Relaxed crystal structures

Be2Si3C4 (P-4m2), relaxed in r2SCAN:
{"group": "P-4m2", "cell": {"a": 3.043, "c": 8.854}, "sites": [["Si", "1a", 0, 0, 0], ["C", "2g", 0, 0.5, 0.124], ["Si", "2f", 0.5, 0.5, 0.2472], ["C", "2g", 0, 0.5, 0.6205], ["Be", "1d", 0, 0, 0.5], ["Be", "1c", 0.5, 0.5, 0.5]]}

Si3BC3N (R3m), relaxed in PBEsol:
{"group": "R3m", "cell": {"a": 5.889, "c": 7.582}, "sites": [["B", "3a", 0, 0, 0.003], ["N", "3a", 0, 0, 0.3191], ["Si", "9b", 0.1657, 0.8343, 0.3831], ["C", "9b", 0.844, 0.156, 0.9656]]}

Si3C4P (P-43m), relaxed in PBEsol:
{"group": "P-43m", "cell": {"a": 4.316}, "sites": [["P", "1a", 0, 0, 0], ["Si", "3c", 0, 0.5, 0.5], ["C", "4e", 0.2445, 0.2445, 0.2445]]}

Si26C27P (F-43m), relaxed in r2SCAN:
{"group": "F-43m", "cell": {"a": 13.048}, "sites": [["P", "4a", 0, 0, 0], ["Si", "48h", 0.1671, 0.1671, -0.0013], ["Si", "24f", 0.3336, 0, 0], ["Si", "16e", 0.3335, 0.3335, 0.3335], ["Si", "16e", 0.6668, 0.6668, 0.6668], ["C", "16e", 0.0809, 0.0809, 0.0809], ["C", "16e", 0.4167, 0.4167, 0.4167], ["C", "4d", 0.75, 0.75, 0.75], ["C", "24g", 0.0836, 0.25, 0.25], ["C", "48h", 0.0833, 0.0833, 0.7498]]}

V2W3Si3C (P63/mcm), relaxed in r2SCAN:
{"group": "P6_3/mcm", "cell": {"a": 7.205, "c": 5.084}, "sites": [["V", "4d", "1/3", "2/3", 0], ["W", "6g", 0.2381, 0, 0.25], ["Si", "6g", 0.5912, 0, 0.25], ["C", "2b", 0, 0, 0]]}
